Relaxed surfaces of Hf4MnIrOs2 (P4/mmm)

Miller indices refer to the conventional cell with roughly a = 4.6 Å, c = 6.4 Å. A slab's termination, or an adsorbate's site, needn't be the most stable one. Unless it was free, the lattice is the bulk crystal's, which may come from another functional.

A (100) slab (12 Hf, 3 Ir, 3 Mn and 6 Os atoms), relaxed in r2SCAN with the first 8 atoms held:
24
Lattice="4.558 0 0 0 6.4604 0 0 0 26.3951" pbc="T T F"
Mn 0 0 12.058
Hf 2.279 1.574 12.058
Os 0 3.23 12.058
Hf 2.279 4.887 12.058
Os 2.279 0 14.337
Hf 0 1.574 14.337
Ir 2.279 3.23 14.337
Hf 0 4.887 14.337
Hf 2.279 1.618 7.46
Hf 2.279 4.843 7.46
Mn 0 0 7.649
Os 0 3.23 7.655
Os 2.279 0 9.767
Hf 0 1.581 9.76
Ir 2.279 3.23 9.792
Hf 0 4.88 9.76
Mn 0 0 16.604
Hf 2.279 1.579 16.65
Os 0 3.23 16.606
Hf 2.279 4.881 16.65
Ir 2.279 3.23 18.745
Os 2.279 0 18.76
Hf 0 1.616 18.92
Hf 0 4.845 18.92

A (112) slab (20 Hf, 5 Ir, 5 Mn and 10 Os atoms), relaxed in r2SCAN:
40
Lattice="6.446 0 0 0 9.1262 0 0 0 24.1849" pbc="T T F"
Hf 1.583 4.574 7.515
Hf 4.863 4.574 7.515
Hf 1.633 9.105 7.504
Hf 4.813 9.105 7.504
Os 0 6.818 7.649
Os 0 2.307 7.705
Ir 3.223 2.271 7.695
Mn 3.223 6.895 7.66
Ir 0 0.002 9.826
Hf 1.615 2.315 9.828
Hf 4.831 2.315 9.828
Mn 0 4.572 9.817
Os 3.223 4.589 9.802
Hf 1.605 6.824 9.766
Hf 4.841 6.824 9.766
Os 3.223 9.108 9.819
Hf 1.611 0.041 12.133
Hf 4.835 0.041 12.133
Os 0 2.297 12.092
Mn 3.223 2.297 12.092
Hf 1.611 4.553 12.052
Hf 4.835 4.553 12.052
Os 0 6.86 12.092
Ir 3.223 6.86 12.092
Mn 0 0.021 14.368
Os 3.223 0.005 14.383
Hf 1.615 2.279 14.357
Hf 4.831 2.279 14.357
Ir 0 4.591 14.359
Os 3.223 4.612 14.366
Hf 1.605 6.896 14.419
Hf 4.841 6.896 14.419
Os 0 2.287 16.48
Ir 3.223 2.322 16.49
Mn 3.223 6.825 16.525
Os 0 6.902 16.536
Hf 1.583 0.019 16.67
Hf 4.863 0.019 16.67
Hf 1.633 4.615 16.681
Hf 4.813 4.615 16.681

A (101) slab (24 Hf, 6 Ir, 6 Mn and 12 Os atoms), relaxed in r2SCAN:
48
Lattice="7.9065 0 0 0 9.116 0 0 0 26.1731" pbc="T T F"
Ir 3.889 6.667 7.862
Mn 7.631 0.565 7.969
Hf 1.534 2.327 8.438
Hf 1.286 6.852 8.434
Hf 5.315 4.484 8.482
Hf 5.125 9.036 8.483
Os 6.654 2.212 9.333
Os 2.579 0.034 9.426
Os 2.652 4.518 9.447
Os 6.607 6.82 9.376
Hf 7.898 4.553 10.189
Hf 4.026 2.268 10.255
Hf 3.986 6.8 10.345
Hf 7.862 9.096 10.3
Ir 1.348 2.288 11.23
Mn 5.313 4.528 11.182
Ir 1.313 6.817 11.216
Mn 5.242 9.098 11.202
Hf 6.584 2.275 12.114
Hf 6.571 6.816 12.116
Hf 2.675 4.539 12.186
Hf 2.664 9.106 12.181
Os 3.973 2.265 13.054
Os 0.02 4.545 13.051
Os 3.957 6.823 13.119
Os 0.003 9.103 13.123
Hf 5.266 4.548 13.993
Hf 5.255 9.097 13.987
Hf 1.359 2.258 14.057
Hf 1.346 6.833 14.059
Ir 6.582 6.846 14.943
Ir 6.617 2.259 14.957
Mn 2.688 4.54 14.971
Mn 2.618 9.086 14.991
Hf 3.944 2.242 15.828
Hf 0.068 4.538 15.873
Hf 3.904 6.826 15.918
Hf 0.032 9.112 15.984
Os 5.351 4.592 16.747
Os 5.278 9.076 16.726
Os 1.323 2.262 16.797
Os 1.276 6.77 16.84
Hf 6.644 2.294 17.739
Hf 2.805 4.478 17.69
Hf 6.396 6.885 17.735
Hf 2.615 9.042 17.691
Mn 0.299 5.123 18.204
Ir 4.041 2.109 18.311

A (111) slab (32 Hf, 8 Ir, 8 Mn and 16 Os atoms), relaxed in r2SCAN:
64
Lattice="6.446 0 0 0 14.4395 0 0 0 26.5361" pbc="T T F"
Os 3.223 14.272 7.739
Mn 0 14.411 7.771
Hf 1.572 4.923 8.316
Hf 4.874 4.923 8.316
Hf 1.618 12.298 8.255
Hf 4.828 12.298 8.255
Os 0 3 9.042
Ir 3.223 3.021 9.043
Ir 0 10.187 9.096
Os 3.223 10.201 9.104
Hf 1.626 0.734 9.589
Hf 4.82 0.734 9.589
Hf 1.579 8.014 9.564
Hf 4.867 8.014 9.564
Mn 0 5.824 10.288
Os 3.223 5.848 10.298
Os 0 13.041 10.413
Mn 3.223 13.014 10.425
Hf 1.619 3.643 11.149
Hf 4.827 3.643 11.149
Hf 1.605 10.881 11.128
Hf 4.841 10.881 11.128
Os 3.223 1.446 11.846
Ir 0 1.454 11.85
Os 0 8.639 11.806
Ir 3.223 8.641 11.813
Hf 1.615 6.486 12.5
Hf 4.831 6.486 12.5
Hf 1.613 13.704 12.512
Hf 4.833 13.704 12.512
Os 0 4.364 13.249
Mn 3.223 4.373 13.238
Mn 0 11.532 13.298
Os 3.223 11.54 13.287
Hf 1.61 2.2 14.024
Hf 4.836 2.2 14.024
Hf 1.608 9.418 14.036
Hf 4.838 9.418 14.036
Os 0 0.018 14.69
Ir 3.223 0.011 14.687
Ir 0 7.263 14.723
Os 3.223 7.265 14.73
Hf 1.618 5.023 15.408
Hf 4.828 5.023 15.408
Hf 1.604 12.261 15.387
Hf 4.842 12.261 15.387
Mn 0 2.89 16.112
Os 3.223 2.863 16.124
Os 0 10.056 16.238
Mn 3.223 10.08 16.248
Hf 1.597 0.73 16.947
Hf 4.849 0.73 16.947
Hf 1.644 7.89 16.972
Hf 4.802 7.89 16.972
Os 0 5.703 17.432
Ir 3.223 5.717 17.441
Ir 0 12.883 17.493
Os 3.223 12.904 17.494
Hf 1.651 10.981 18.221
Hf 4.795 10.981 18.221
Hf 1.605 3.606 18.281
Hf 4.841 3.606 18.281
Mn 3.223 1.493 18.765
Os 0 1.632 18.798

A (113) slab (48 Hf, 12 Ir, 12 Mn and 24 Os atoms), relaxed in r2SCAN:
96
Lattice="6.446 0 0 0 23.2575 0 0 0 25.7434" pbc="T T F"
Os 0 11.023 7.735
Ir 0 22.674 7.715
Hf 1.597 1.509 8.032
Hf 4.849 1.509 8.032
Hf 1.554 13.09 8.039
Hf 4.892 13.09 8.039
Os 3.223 3.576 8.531
Mn 0 3.586 8.597
Os 0 15.215 8.561
Mn 3.223 15.249 8.559
Hf 1.595 5.799 8.822
Hf 4.851 5.799 8.822
Hf 1.636 17.426 8.831
Hf 4.81 17.426 8.831
Ir 0 7.928 9.418
Os 0 19.6 9.439
Os 3.223 7.961 9.458
Ir 3.223 19.593 9.46
Hf 1.617 10.277 9.631
Hf 4.829 10.277 9.631
Hf 1.621 21.882 9.637
Hf 4.825 21.882 9.637
Mn 3.223 0.898 10.131
Os 0 0.93 10.189
Os 3.223 12.531 10.161
Mn 0 12.564 10.195
Hf 1.621 3.153 10.639
Hf 4.825 3.153 10.639
Hf 1.611 14.77 10.642
Hf 4.835 14.77 10.642
Os 0 5.371 11.113
Ir 3.223 5.387 11.129
Ir 0 17.016 11.121
Os 3.223 16.985 11.133
Hf 1.612 7.648 11.564
Hf 4.834 7.648 11.564
Hf 1.612 19.267 11.567
Hf 4.834 19.267 11.567
Os 0 9.875 11.918
Mn 0 21.499 11.919
Os 3.223 21.499 11.935
Mn 3.223 9.865 11.963
Hf 1.612 0.418 12.327
Hf 4.834 0.418 12.327
Hf 1.612 12.04 12.334
Hf 4.834 12.04 12.334
Ir 0 2.703 12.861
Os 3.223 2.699 12.869
Os 0 14.337 12.875
Ir 3.223 14.333 12.882
Hf 1.611 4.996 13.409
Hf 4.835 4.996 13.409
Hf 1.611 16.619 13.416
Hf 4.835 16.619 13.416
Mn 0 7.172 13.78
Os 3.223 7.161 13.825
Os 0 18.795 13.809
Mn 3.223 18.794 13.825
Hf 1.611 9.389 14.179
Hf 4.835 9.389 14.179
Hf 1.611 21.027 14.177
Hf 4.835 21.027 14.177
Ir 3.223 0.021 14.623
Os 0 0.051 14.611
Ir 0 11.649 14.614
Os 3.223 11.666 14.63
Hf 1.612 2.266 15.102
Hf 4.834 2.266 15.102
Hf 1.602 13.884 15.105
Hf 4.844 13.884 15.105
Mn 3.223 4.473 15.548
Os 0 4.505 15.583
Mn 0 16.138 15.612
Os 3.223 16.106 15.554
Hf 1.606 6.76 16.113
Hf 4.84 6.76 16.113
Hf 1.602 18.412 16.106
Hf 4.844 18.412 16.106
Os 0 9.075 16.286
Ir 3.223 9.108 16.326
Ir 0 20.701 16.283
Os 3.223 20.694 16.305
Hf 1.628 11.238 16.921
Hf 4.818 11.238 16.921
Hf 1.587 22.868 16.912
Hf 4.859 22.868 16.912
Mn 3.223 13.45 17.147
Mn 0 1.787 17.185
Os 3.223 1.821 17.182
Os 0 13.46 17.212
Hf 1.669 3.946 17.705
Hf 4.777 3.946 17.705
Hf 1.626 15.528 17.711
Hf 4.82 15.528 17.711
Os 3.223 6.013 18.008
Ir 3.223 17.62 18.029
